Relaxed crystal structures

ScTaGe4 (Amm2), relaxed in r2SCAN:
{"group": "Amm2", "cell": {"a": 3.718, "b": 3.749, "c": 14.914}, "sites": [["Ta", "2a", 0, 0, 0.112], ["Sc", "2b", 0.5, 0, 0.8984], ["Ge", "2a", 0, 0, 0.4488], ["Ge", "2b", 0.5, 0, 0.5651], ["Ge", "2a", 0, 0, 0.7506], ["Ge", "2b", 0.5, 0, 0.2507]]}

Hf2Ge3Si (Amm2), relaxed in r2SCAN:
{"group": "Amm2", "cell": {"a": 3.721, "b": 3.762, "c": 14.907}, "sites": [["Hf", "2a", 0, 0, 0.105], ["Hf", "2b", 0.5, 0, 0.8962], ["Ge", "2a", 0, 0, 0.4465], ["Si", "2b", 0.5, 0, 0.5576], ["Ge", "2a", 0, 0, 0.7503], ["Ge", "2b", 0.5, 0, 0.251]]}

HfGe2 (I41/amd), relaxed in r2SCAN:
{"group": "I4_1/amd", "origin": 1, "cell": {"a": 3.77, "c": 30.045}, "sites": [["Hf", "8e", 0, 0, 0.1781], ["Ge", "8e", 0, 0, 0.3455], ["Ge", "4a", 0, 0, 0], ["Ge", "4b", 0, 0, 0.5]]}

ScHf2NbGe8 (Imm2), relaxed in r2SCAN:
{"group": "Imm2", "cell": {"a": 3.759, "b": 3.759, "c": 29.864}, "sites": [["Nb", "2b", 0, 0.5, 0.0692], ["Sc", "2a", 0, 0, 0.1753], ["Hf", "2a", 0, 0, 0.822], ["Hf", "2b", 0, 0.5, 0.4285], ["Ge", "2a", 0, 0, 0.0006], ["Ge", "2a", 0, 0, 0.5002], ["Ge", "2b", 0, 0.5, 0.5934], ["Ge", "2a", 0, 0, 0.6509], ["Ge", "2b", 0, 0.5, 0.249], ["Ge", "2b", 0, 0.5, 0.7489], ["Ge", "2a", 0, 0, 0.3441], ["Ge", "2b", 0, 0.5, 0.904]]}

Hf3NbGaGe7 (Imm2), relaxed in r2SCAN:
{"group": "Imm2", "cell": {"a": 3.738, "b": 3.756, "c": 29.688}, "sites": [["Nb", "2b", 0, 0.5, 0.069], ["Hf", "2a", 0, 0, 0.1726], ["Hf", "2a", 0, 0, 0.8181], ["Hf", "2b", 0, 0.5, 0.4242], ["Ga", "2a", 0, 0, -0.0018], ["Ge", "2a", 0, 0, 0.4978], ["Ge", "2b", 0, 0.5, 0.5883], ["Ge", "2a", 0, 0, 0.6491], ["Ge", "2b", 0, 0.5, 0.2458], ["Ge", "2b", 0, 0.5, 0.7454], ["Ge", "2a", 0, 0, 0.3427], ["Ge", "2b", 0, 0.5, 0.9036]]}

ScHf6TaGe16 (C2), relaxed in PBEsol:
{"group": "C2", "cell": {"a": 5.31, "b": 29.364, "c": 5.31, "beta": 90.03}, "sites": [["Ta", "2a", 0, 0.1783, 0], ["Sc", "2b", 0, 0.6758, 0.5], ["Hf", "4c", 0.2484, 0.073, 0.7518], ["Hf", "2a", 0, 0.8217, 0], ["Hf", "2b", 0, 0.3217, 0.5], ["Hf", "4c", 0.2501, 0.427, 0.7488], ["Ge", "2a", 0, 0, 0], ["Ge", "2a", 0, 0.5001, 0], ["Ge", "2b", 0, 0.0002, 0.5], ["Ge", "2b", 0, 0.5001, 0.5], ["Ge", "4c", 0.2511, 0.0955, 0.2511], ["Ge", "2a", 0, 0.6563, 0], ["Ge", "2b", 0, 0.1563, 0.5], ["Ge", "4c", 0.249, 0.2486, 0.7511], ["Ge", "4c", 0.2498, 0.2486, 0.2497], ["Ge", "2a", 0, 0.3438, 0], ["Ge", "2b", 0, 0.8438, 0.5], ["Ge", "4c", 0.2501, 0.4049, 0.2496]]}

ScHf6TaGe16 (C2), relaxed in r2SCAN:
{"group": "C2", "cell": {"a": 5.318, "b": 29.941, "c": 5.317, "beta": 90.03}, "sites": [["Ta", "2a", 0, 0.1793, 0], ["Sc", "2b", 0, 0.6763, 0.5], ["Hf", "4c", 0.2485, 0.072, 0.7517], ["Hf", "2a", 0, 0.8207, 0], ["Hf", "2b", 0, 0.3207, 0.5], ["Hf", "4c", 0.25, 0.4277, 0.7491], ["Ge", "2a", 0, -0.0002, 0], ["Ge", "2a", 0, 0.4999, 0], ["Ge", "2b", 0, 0, 0.5], ["Ge", "2b", 0, 0.4999, 0.5], ["Ge", "4c", 0.2508, 0.0963, 0.2508], ["Ge", "2a", 0, 0.6551, 0], ["Ge", "2b", 0, 0.1551, 0.5], ["Ge", "4c", 0.2485, 0.2486, 0.7515], ["Ge", "4c", 0.2496, 0.2485, 0.2496], ["Ge", "2a", 0, 0.3447, 0], ["Ge", "2b", 0, 0.8445, 0.5], ["Ge", "4c", 0.2502, 0.4038, 0.25]]}

ScHf6TaGe16 (P1), relaxed in r2SCAN:
{"group": "P1", "cell": {"a": 5.321, "b": 15.198, "c": 5.323, "alpha": 90.04, "beta": 90.04, "gamma": 79.88}, "sites": [["Sc", "1a", 0.1747, 0.1473, 0.7519], ["Ta", "1a", 0.8211, 0.3598, -0.0007], ["Hf", "1a", 0.6766, 0.1452, 0.2507], ["Hf", "1a", 0.3242, 0.356, 0.4977], ["Hf", "1a", 0.1793, 0.6421, -0.0008], ["Hf", "1a", 0.6793, 0.6421, 0.5001], ["Hf", "1a", 0.8223, 0.8556, 0.7496], ["Hf", "1a", 0.3222, 0.8555, 0.2507], ["Ge", "1a", -0.0006, 0, 0.0005], ["Ge", "1a", 0.4991, 0.0003, -0.0005], ["Ge", "1a", 0, 0.0004, 0.5006], ["Ge", "1a", 0.5, 0, 0.4999], ["Ge", "1a", 0.1527, 0.1924, 0.2505], ["Ge", "1a", 0.6534, 0.1923, 0.7512], ["Ge", "1a", 0.3452, 0.31, -0.0018], ["Ge", "1a", 0.8468, 0.3099, 0.5], ["Ge", "1a", 0.0006, 0.498, 0.2487], ["Ge", "1a", 0.0007, 0.4978, 0.7506], ["Ge", "1a", 0.503, 0.4978, 0.2482], ["Ge", "1a", 0.5026, 0.498, 0.7507], ["Ge", "1a", 0.655, 0.6906, 0], ["Ge", "1a", 0.1552, 0.6902, 0.4997], ["Ge", "1a", 0.8457, 0.8091, 0.25], ["Ge", "1a", 0.3454, 0.8089, 0.75]]}

ScHf6TaGe16 (Cmm2), relaxed in r2SCAN:
{"group": "Cmm2", "cell": {"a": 7.547, "b": 7.479, "c": 15.005}, "sites": [["Ta", "2a", 0, 0, 0.3591], ["Sc", "2b", 0, 0.5, 0.353], ["Hf", "4e", 0, 0.2482, 0.1437], ["Hf", "4c", 0.25, 0.25, 0.641], ["Hf", "4d", 0.251, 0, 0.8557], ["Ge", "2a", 0, 0, -0.0006], ["Ge", "2b", 0, 0.5, -0.0005], ["Ge", "4c", 0.25, 0.25, 0.0003], ["Ge", "4d", 0.2512, 0, 0.1926], ["Ge", "4c", 0.25, 0.25, 0.3102], ["Ge", "4e", 0, 0.2487, 0.4974], ["Ge", "4d", 0.2495, 0, 0.4968], ["Ge", "2a", 0, 0, 0.6894], ["Ge", "2b", 0, 0.5, 0.6891], ["Ge", "4e", 0, 0.2499, 0.8078]]}
